Relaxed crystal structures

LaI3 (Cmcm), relaxed in PBEsol:
{"group": "Cmcm", "cell": {"a": 4.376, "b": 14.18, "c": 9.906}, "sites": [["La", "4c", 0, 0.2419, 0.25], ["I", "4c", 0, 0.5812, 0.25], ["I", "8f", 0, 0.1467, 0.5644]]}

LaI3 (Fddd), relaxed in r2SCAN:
{"group": "Fddd", "origin": 2, "cell": {"a": 9.064, "b": 13.185, "c": 28.192}, "sites": [["La", "16g", 0.125, 0.125, 0.7077], ["I", "16e", 0.8646, 0.125, 0.125], ["I", "32h", 0.6214, 0.366, 0.0358]]}

LaI3 (P63/m), relaxed in r2SCAN:
{"group": "P6_3/m", "cell": {"a": 9.044, "c": 4.639}, "sites": [["La", "2c", "1/3", "2/3", 0.25], ["I", "6h", 0.3911, 0.2984, 0.25]]}

LaI3 (P21/m), relaxed in r2SCAN:
{"group": "P2_1/m", "cell": {"a": 8.589, "b": 4.434, "c": 18.882, "beta": 83.63}, "sites": [["La", "2e", 0.8072, 0.25, 0.1155], ["La", "2e", 0.9501, 0.75, 0.3697], ["I", "2e", 0.0282, 0.75, 0.1824], ["I", "2e", 0.8176, 0.75, 0.9845], ["I", "2e", 0.5368, 0.75, 0.1544], ["I", "2e", 0.7211, 0.25, 0.3022], ["I", "2e", 0.8116, 0.25, 0.4918], ["I", "2e", 0.2121, 0.25, 0.3294]]}

LaI3 (P21/m), relaxed in r2SCAN:
{"group": "P2_1/m", "cell": {"a": 9.199, "b": 4.451, "c": 10.382, "beta": 124.22}, "sites": [["La", "2e", 0.834, 0.25, 0.1304], ["I", "2e", 0.1036, 0.75, 0.3761], ["I", "2e", 0.784, 0.75, 0.8782], ["I", "2e", 0.6087, 0.75, 0.1872]]}

LaI3 (I4/m), relaxed in r2SCAN:
{"group": "I4/m", "cell": {"a": 19.612, "c": 4.367}, "sites": [["La", "8h", 0.3267, 0.1482, 0], ["I", "8h", 0.4433, 0.1129, 0.5], ["I", "8h", 0.3315, 0.2748, 0.5], ["I", "8h", 0.2405, 0.0657, 0.5]]}

AcI3 (I4/m), relaxed in r2SCAN:
{"group": "I4/m", "cell": {"a": 19.084, "c": 4.648}, "sites": [["Ac", "8h", 0.3311, 0.1426, 0], ["I", "8h", 0.4567, 0.1132, 0.5], ["I", "8h", 0.3334, 0.2748, 0.5], ["I", "8h", 0.2383, 0.0618, 0.5]]}

LaI5 (I4122), relaxed in r2SCAN:
{"group": "I4_122", "cell": {"a": 13.296, "c": 14.277}, "sites": [["La", "8e", 0.1251, 0.8749, 0], ["I", "8d", 0.1132, 0.1132, 0], ["I", "16g", 0.1188, 0.8653, 0.2253], ["I", "16g", 0.3106, 0.0461, 0.24]]}

LaI3 (P-62m), relaxed in r2SCAN:
{"group": "P-62m", "cell": {"a": 18.034, "c": 4.495}, "sites": [["La", "2c", "1/3", "2/3", 0], ["La", "3g", 0.5028, 0, 0.5], ["I", "3f", 0.3759, 0, 0], ["I", "6j", 0.6485, 0.1203, 0], ["I", "6k", 0.5288, 0.2072, 0.5]]}

LaI3 (P-6), relaxed in r2SCAN:
{"group": "P-6", "cell": {"a": 16.182, "c": 4.481}, "sites": [["La", "1c", "1/3", "2/3", 0], ["La", "1e", "2/3", "1/3", 0], ["La", "3k", 0.3542, -0.0013, 0.5], ["I", "3j", 0.4564, 0.9327, 0], ["I", "3j", 0.4069, 0.168, 0], ["I", "3j", 0.187, 0.9192, 0], ["I", "3k", 0.6049, 0.1648, 0.5], ["I", "3k", 0.2419, 0.7451, 0.5]]}

LaI3 (P-62m), relaxed in PBEsol:
{"group": "P-62m", "cell": {"a": 17.459, "c": 4.44}, "sites": [["La", "2c", "1/3", "2/3", 0], ["La", "3g", 0.4969, 0, 0.5], ["I", "3f", 0.3676, 0, 0], ["I", "6j", 0.6456, 0.1215, 0], ["I", "6k", 0.5241, 0.2064, 0.5]]}

LaI3 (P63/m), relaxed in PBEsol:
{"group": "P6_3/m", "cell": {"a": 8.698, "c": 4.637}, "sites": [["La", "2c", "1/3", "2/3", 0.25], ["I", "6h", 0.3856, 0.2993, 0.25]]}

LaI3 (Pmmn), relaxed in r2SCAN:
{"group": "Pmmn", "origin": 2, "cell": {"a": 4.451, "b": 27.223, "c": 9.205}, "sites": [["La", "4e", 0.75, 0.0632, 0.793], ["La", "2a", 0.25, 0.25, 0.8237], ["I", "4e", 0.25, 0.129, 0.969], ["I", "4e", 0.25, 0.9743, 0.8435], ["I", "4e", 0.25, 0.0683, 0.5381], ["I", "4e", 0.75, 0.1821, 0.6496], ["I", "2b", 0.75, 0.25, 1.0728]]}

La5S8I15 (Cm), relaxed in r2SCAN:
{"group": "Cm", "cell": {"a": 18.054, "b": 31.031, "c": 4.509, "beta": 89.94}, "sites": [["La", "4b", 0.5, 0.1684, 0], ["La", "2a", 0.5077, 0, 0.4986], ["La", "4b", 0.7497, 0.2504, 0.5008], ["I", "2a", 0.3808, 0, -0.0006], ["I", "4b", 0.8114, 0.1859, 0.001], ["I", "4b", 0.5901, 0.0612, -0.0017], ["I", "4b", 0.6172, 0.2651, 0.0005], ["I", "4b", 0.799, 0.3233, 0.0007], ["I", "4b", 0.4272, 0.1044, 0.4998], ["I", "4b", 0.6316, 0.1617, 0.4998], ["I", "4b", 0.9436, 0.262, 0.5003], ["S", "2a", 0.0086, 0, 0.5675], ["S", "2a", 0.7459, 0, 0.5754], ["S", "4b", 0.8772, 0.076, 0.5743], ["S", "4b", 0.9695, 0.0539, 0.3553], ["S", "4b", 0.7841, 0.0543, 0.3603]]}

La5S8I15 (P1), relaxed in r2SCAN:
{"group": "P1", "cell": {"a": 4.397, "b": 13.253, "c": 20.253, "alpha": 81.18, "beta": 88.93, "gamma": 80.07}, "sites": [["La", "1a", 0.0032, 0.9936, 0.0044], ["La", "1a", 0.341, 0.2879, 0.1398], ["La", "1a", 0.6888, 0.5599, 0.2977], ["La", "1a", 0.024, 0.8624, 0.4354], ["La", "1a", 0.3608, 0.1518, 0.5745], ["I", "1a", 0.5661, 0.8572, 0.095], ["I", "1a", 0.4071, 0.1838, 0.9893], ["I", "1a", 0.5386, 0.9412, 0.8968], ["I", "1a", 0.7839, 0.4132, 0.0467], ["I", "1a", 0.9393, 0.0948, 0.1516], ["I", "1a", 0.8229, 0.3045, 0.2597], ["I", "1a", 0.2441, 0.4366, 0.3919], ["I", "1a", 0.0931, 0.7493, 0.288], ["I", "1a", 0.207, 0.5427, 0.1779], ["I", "1a", 0.4718, -0.0207, 0.3371], ["I", "1a", 0.621, 0.671, 0.452], ["I", "1a", 0.4987, 0.8942, 0.5539], ["I", "1a", 0.9037, 0.0537, 0.6814], ["I", "1a", 0.7647, 0.334, 0.5714], ["I", "1a", 0.8872, 0.1222, 0.458], ["S", "1a", 0.1942, 0.7331, 0.8014], ["S", "1a", -0.0315, 0.7466, 0.7119], ["S", "1a", 0.2309, 0.6541, 0.6518], ["S", "1a", 0.0677, 0.517, 0.6579], ["S", "1a", 0.3311, 0.4066, 0.7258], ["S", "1a", 0.1113, 0.3983, 0.8165], ["S", "1a", 0.2967, 0.4858, 0.8753], ["S", "1a", 0.0186, 0.6284, 0.8707]]}

La5S8I15 (P1), relaxed in r2SCAN:
{"group": "P1", "cell": {"a": 4.399, "b": 16.654, "c": 17.164, "alpha": 85.54, "beta": 89.21, "gamma": 83.13}, "sites": [["La", "1a", 0, 0, 0], ["La", "1a", 0.4536, 0.0706, 0.2843], ["La", "1a", 0.9024, 0.1561, 0.5603], ["La", "1a", 0.2804, 0.4131, 0.8553], ["La", "1a", 0.641, 0.709, 0.9112], ["I", "1a", 0.4387, 0.1371, 0.9502], ["I", "1a", 0.5197, 0.9411, 0.1319], ["I", "1a", 0.5436, 0.9217, 0.8832], ["I", "1a", 0.8948, 0.194, 0.3587], ["I", "1a", 0.93, 0.1374, 0.1501], ["I", "1a", 0.0131, 0.9337, 0.3249], ["I", "1a", 0.4173, 0.1074, 0.6937], ["I", "1a", 0.4608, 0.0341, 0.4861], ["I", "1a", 0.3415, 0.2962, 0.5292], ["I", "1a", 0.7224, 0.5486, 0.7855], ["I", "1a", 0.8293, 0.3149, 0.7604], ["I", "1a", 0.7974, 0.3627, 0.9861], ["I", "1a", 0.0982, 0.7846, 0.0293], ["I", "1a", 0.2026, 0.5693, 0.9758], ["I", "1a", 0.1274, 0.7544, 0.781], ["S", "1a", 0.7834, 0.6265, 0.423], ["S", "1a", 0.5337, 0.7037, 0.3419], ["S", "1a", 0.7591, 0.7025, 0.2363], ["S", "1a", 0.577, 0.6235, 0.1686], ["S", "1a", 0.843, 0.5129, 0.1779], ["S", "1a", 0.6512, 0.4369, 0.2593], ["S", "1a", 0.8674, 0.4379, 0.3645], ["S", "1a", 0.6117, 0.5167, 0.4329]]}
